Relaxed structures from a DFT study of AlH(CH2CHCH2) adsorbed on Al/Ni-terminated NiAl(110)

They can include metastable forms and reference structures, such as a clean host or a free molecule. Learned potentials proposed many of the starting structures, and made any amorphous part.

A slab (Al33C3H6Ni32), relaxed in rev-vdW-DF2 with the first 32 atoms held:
74
Lattice="9.9787 0 0 -3.3262 9.408 0 0 0 25" pbc="T T F"
Ni 0 0 6
Al 2.495 0 6
Ni 4.989 0 6
Al 7.484 0 6
Al -0.832 2.352 6
Ni 1.663 2.352 6
Al 4.158 2.352 6
Ni 6.652 2.352 6
Ni -1.663 4.704 6
Al 0.832 4.704 6
Ni 3.326 4.704 6
Al 5.821 4.704 6
Al -2.495 7.056 6
Ni 0 7.056 6
Al 2.495 7.056 6
Ni 4.989 7.056 6
Al 0.832 1.176 8.037
Ni 3.326 1.176 8.037
Al 5.821 1.176 8.037
Ni 8.316 1.176 8.037
Ni 0 3.528 8.037
Al 2.495 3.528 8.037
Ni 4.989 3.528 8.037
Al 7.484 3.528 8.037
Al -0.832 5.88 8.037
Ni 1.663 5.88 8.037
Al 4.158 5.88 8.037
Ni 6.653 5.88 8.037
Ni -1.663 8.232 8.037
Al 0.832 8.232 8.037
Ni 3.326 8.232 8.037
Al 5.821 8.232 8.037
Ni 1.646 2.367 10.041
Al 4.155 2.351 10.04
Ni -1.652 4.703 10.029
Ni 3.325 4.704 10.032
Al -2.498 7.063 10.041
Ni -0.004 7.057 10.035
Ni 4.978 7.061 10.027
Ni 1.664 9.4 10.027
Al 2.493 0.001 10.054
Al 7.487 0.013 10.089
Ni 9.957 0.02 10.077
Ni 6.666 2.348 10.069
Al 9.134 2.342 10.087
Al 0.833 4.712 10.064
Al 5.818 4.708 10.052
Al 2.486 7.047 10.051
Ni 3.358 1.184 11.971
Ni 0 3.539 12.035
Ni 4.965 3.522 11.968
Ni 1.666 5.888 11.995
Ni 6.645 5.912 11.965
Ni -1.665 8.207 11.978
Ni 3.293 8.189 11.965
Al 0.917 1.147 12.111
Al 5.8 1.169 12.137
Al 7.435 3.598 12.117
Al 5.817 8.213 12.144
Ni 8.29 1.161 12.194
Al 2.49 3.529 12.171
Al -0.835 5.875 12.171
Al 4.155 5.876 12.17
Al 0.824 8.23 12.169
H 8.1 1.014 13.736
Al -0.704 2.439 13.967
H 5.736 3.97 15.348
C 6.54 3.26 15.545
H 6.264 2.204 15.616
H 8.019 4.746 15.623
C 7.812 3.673 15.719
C -0.983 2.796 15.903
H 8.764 1.85 16.414
H -0.135 3.297 16.383

A slab (Al33C3H6Ni32), relaxed in rev-vdW-DF2 with the first 32 atoms held:
74
Lattice="9.9787 0 0 -3.3262 9.408 0 0 0 25" pbc="T T F"
Ni 0 0 6
Al 2.495 0 6
Ni 4.989 0 6
Al 7.484 0 6
Al -0.832 2.352 6
Ni 1.663 2.352 6
Al 4.158 2.352 6
Ni 6.652 2.352 6
Ni -1.663 4.704 6
Al 0.832 4.704 6
Ni 3.326 4.704 6
Al 5.821 4.704 6
Al -2.495 7.056 6
Ni 0 7.056 6
Al 2.495 7.056 6
Ni 4.989 7.056 6
Al 0.832 1.176 8.037
Ni 3.326 1.176 8.037
Al 5.821 1.176 8.037
Ni 8.316 1.176 8.037
Ni 0 3.528 8.037
Al 2.495 3.528 8.037
Ni 4.989 3.528 8.037
Al 7.484 3.528 8.037
Al -0.832 5.88 8.037
Ni 1.663 5.88 8.037
Al 4.158 5.88 8.037
Ni 6.653 5.88 8.037
Ni -1.663 8.232 8.037
Al 0.832 8.232 8.037
Ni 3.326 8.232 8.037
Al 5.821 8.232 8.037
Al 2.504 0.008 10.05
Ni 1.665 2.352 10.031
Ni 6.644 2.356 10.033
Al 0.834 4.705 10.039
Ni 3.345 4.686 10.042
Ni -0.002 7.062 10.028
Ni -3.314 9.403 10.025
Ni 1.667 9.406 10.033
Al 4.161 9.401 10.039
Al -0.828 2.348 10.053
Al 4.158 2.344 10.065
Al 5.834 4.713 10.087
Ni 8.301 4.707 10.071
Ni 5.011 7.036 10.075
Al 7.481 7.043 10.088
Al 2.496 7.054 10.054
Ni 8.322 1.142 11.963
Ni 3.323 1.167 11.994
Ni 0.026 3.534 11.967
Ni 4.992 3.517 12.039
Ni 1.631 5.87 11.972
Ni -1.629 8.276 11.963
Ni 3.329 8.258 11.976
Al 7.535 3.458 12.129
Al -0.812 5.886 12.139
Al 4.071 5.909 12.107
Al 5.825 8.253 12.141
Al 0.835 1.18 12.167
Al 5.822 1.179 12.164
Al 2.499 3.526 12.171
Ni 6.673 5.899 12.193
Al 0.839 8.232 12.169
H 6.822 6.088 13.733
Al 5.697 4.621 13.969
H 7.465 1.965 15.246
H -0.868 2.83 15.276
C 8.029 2.888 15.404
C 7.428 4.034 15.792
C 5.966 4.248 15.904
H 8.058 4.921 15.934
H 5.406 3.341 16.17
H 5.686 5.082 16.558

A slab (Al33C3H6Ni32), relaxed in rev-vdW-DF2 with the first 32 atoms held:
74
Lattice="9.9787 0 0 -3.3262 9.408 0 0 0 25" pbc="T T F"
Ni 0 0 6
Al 2.495 0 6
Ni 4.989 0 6
Al 7.484 0 6
Al -0.832 2.352 6
Ni 1.663 2.352 6
Al 4.158 2.352 6
Ni 6.652 2.352 6
Ni -1.663 4.704 6
Al 0.832 4.704 6
Ni 3.326 4.704 6
Al 5.821 4.704 6
Al -2.495 7.056 6
Ni 0 7.056 6
Al 2.495 7.056 6
Ni 4.989 7.056 6
Al 0.832 1.176 8.037
Ni 3.326 1.176 8.037
Al 5.821 1.176 8.037
Ni 8.316 1.176 8.037
Ni 0 3.528 8.037
Al 2.495 3.528 8.037
Ni 4.989 3.528 8.037
Al 7.484 3.528 8.037
Al -0.832 5.88 8.037
Ni 1.663 5.88 8.037
Al 4.158 5.88 8.037
Ni 6.653 5.88 8.037
Ni -1.663 8.232 8.037
Al 0.832 8.232 8.037
Ni 3.326 8.232 8.037
Al 5.821 8.232 8.037
Ni 4.978 0.005 10.026
Al 7.481 0.007 10.039
Ni 9.975 0.002 10.032
Ni 1.665 2.346 10.028
Al 0.83 4.703 10.04
Ni 8.297 4.721 10.043
Ni -0.001 7.056 10.031
Ni 4.998 7.052 10.032
Al -0.84 9.4 10.05
Al -0.833 2.354 10.053
Al 4.161 2.365 10.09
Ni 6.632 2.371 10.074
Ni 3.341 4.701 10.071
Al 5.808 4.694 10.087
Al -2.494 7.064 10.064
Al 2.491 7.06 10.053
Ni 3.292 1.133 11.964
Ni 8.313 1.15 11.976
Ni 0.032 3.537 11.972
Ni 1.639 5.875 11.967
Ni 6.652 5.891 12.036
Ni -1.659 8.241 11.994
Ni 3.32 8.267 11.963
Al 5.817 1.158 12.142
Al 2.474 3.523 12.14
Al 7.57 3.498 12.106
Al 4.108 5.951 12.129
Al 0.824 1.175 12.169
Ni 4.965 3.513 12.196
Al -0.835 5.882 12.171
Al 0.829 8.229 12.168
Al 5.821 8.229 12.162
H 4.806 3.337 13.738
Al 5.953 4.787 13.968
H 2.627 6.722 15.292
H 4.31 7.513 15.258
C 3.705 6.616 15.416
C 4.256 5.443 15.798
H 3.589 4.585 15.939
C 5.708 5.166 15.904
H 6.307 6.047 16.172
H 5.954 4.318 16.555

A slab (Al33C3H6Ni32), relaxed in rev-vdW-DF2 with the first 32 atoms held:
74
Lattice="9.9787 0 0 -3.3262 9.408 0 0 0 25" pbc="T T F"
Ni 0 0 6
Al 2.495 0 6
Ni 4.989 0 6
Al 7.484 0 6
Al -0.832 2.352 6
Ni 1.663 2.352 6
Al 4.158 2.352 6
Ni 6.652 2.352 6
Ni -1.663 4.704 6
Al 0.832 4.704 6
Ni 3.326 4.704 6
Al 5.821 4.704 6
Al -2.495 7.056 6
Ni 0 7.056 6
Al 2.495 7.056 6
Ni 4.989 7.056 6
Al 0.832 1.176 8.037
Ni 3.326 1.176 8.037
Al 5.821 1.176 8.037
Ni 8.316 1.176 8.037
Ni 0 3.528 8.037
Al 2.495 3.528 8.037
Ni 4.989 3.528 8.037
Al 7.484 3.528 8.037
Al -0.832 5.88 8.037
Ni 1.663 5.88 8.037
Al 4.158 5.88 8.037
Ni 6.653 5.88 8.037
Ni -1.663 8.232 8.037
Al 0.832 8.232 8.037
Ni 3.326 8.232 8.037
Al 5.821 8.232 8.037
Ni 9.969 0.009 10.027
Ni 1.662 2.353 10.032
Al 4.157 2.355 10.04
Ni 6.66 2.354 10.027
Ni 3.305 4.716 10.041
Ni 8.313 4.708 10.034
Ni 0.005 7.046 10.029
Al 7.476 7.057 10.041
Al 2.488 0.002 10.052
Al -0.827 2.363 10.051
Al 0.824 4.699 10.063
Al 5.82 4.706 10.054
Al 2.499 7.072 10.087
Ni 4.964 7.069 10.075
Ni 1.67 9.396 10.07
Al 4.145 9.4 10.091
Ni 3.322 1.201 11.967
Ni 8.344 1.222 11.965
Ni -0.007 3.523 11.995
Ni 4.991 3.496 11.971
Ni 1.653 5.875 12.032
Ni 6.675 5.892 11.978
Ni -1.698 8.228 11.964
Al 5.819 1.2 12.137
Al 4.214 5.811 12.109
Al 5.834 8.243 12.145
Al 0.747 8.255 12.12
Al 0.833 1.18 12.169
Al 2.492 3.532 12.171
Al 7.483 3.536 12.169
Al -0.828 5.885 12.169
Ni 3.323 8.264 12.2
H 3.383 8.495 13.743
Al 2.459 6.896 13.967
H 3 0.151 15.308
C 0.638 9.095 15.513
H 4.83 0.351 15.582
H -0.159 7.157 15.611
C 0.75 7.763 15.704
C 2.015 7.015 15.902
H 1.879 6.04 16.384
H 2.794 7.596 16.413

A slab (Al33C3H6Ni32), relaxed in rev-vdW-DF2 with the first 32 atoms held:
74
Lattice="9.9787 0 0 -3.3262 9.408 0 0 0 25" pbc="T T F"
Ni 0 0 6
Al 2.495 0 6
Ni 4.989 0 6
Al 7.484 0 6
Al -0.832 2.352 6
Ni 1.663 2.352 6
Al 4.158 2.352 6
Ni 6.652 2.352 6
Ni -1.663 4.704 6
Al 0.832 4.704 6
Ni 3.326 4.704 6
Al 5.821 4.704 6
Al -2.495 7.056 6
Ni 0 7.056 6
Al 2.495 7.056 6
Ni 4.989 7.056 6
Al 0.832 1.176 8.037
Ni 3.326 1.176 8.037
Al 5.821 1.176 8.037
Ni 8.316 1.176 8.037
Ni 0 3.528 8.037
Al 2.495 3.528 8.037
Ni 4.989 3.528 8.037
Al 7.484 3.528 8.037
Al -0.832 5.88 8.037
Ni 1.663 5.88 8.037
Al 4.158 5.88 8.037
Ni 6.653 5.88 8.037
Ni -1.663 8.232 8.037
Al 0.832 8.232 8.037
Ni 3.326 8.232 8.037
Al 5.821 8.232 8.037
Ni 1.644 2.367 10.041
Al 4.155 2.351 10.04
Ni -1.652 4.702 10.03
Ni 3.326 4.705 10.032
Al -2.498 7.063 10.04
Ni -0.004 7.056 10.034
Ni 4.979 7.063 10.027
Ni 1.664 9.401 10.027
Al 2.493 0 10.054
Al 7.487 0.014 10.091
Ni 9.958 0.019 10.073
Ni 6.667 2.349 10.071
Al 9.133 2.341 10.087
Al 0.834 4.713 10.062
Al 5.818 4.71 10.052
Al 2.486 7.048 10.051
Ni 3.357 1.184 11.971
Ni 0.003 3.538 12.03
Ni 4.965 3.524 11.967
Ni 1.666 5.888 11.995
Ni 6.645 5.915 11.964
Ni -1.667 8.205 11.978
Ni 3.293 8.19 11.966
Al 0.915 1.144 12.106
Al 5.796 1.17 12.138
Al 7.435 3.602 12.124
Al 5.815 8.218 12.145
Ni 8.281 1.172 12.201
Al 2.491 3.529 12.17
Al -0.834 5.875 12.169
Al 4.155 5.878 12.169
Al 0.823 8.23 12.168
H 8.07 1.05 13.744
Al -0.682 2.431 13.966
H 5.977 4.343 15.307
C 6.689 3.543 15.507
H 6.292 2.526 15.56
H -1.652 4.849 15.638
C 7.997 3.806 15.716
C -0.91 2.799 15.907
H 8.728 1.881 16.405
H -0.012 3.196 16.393
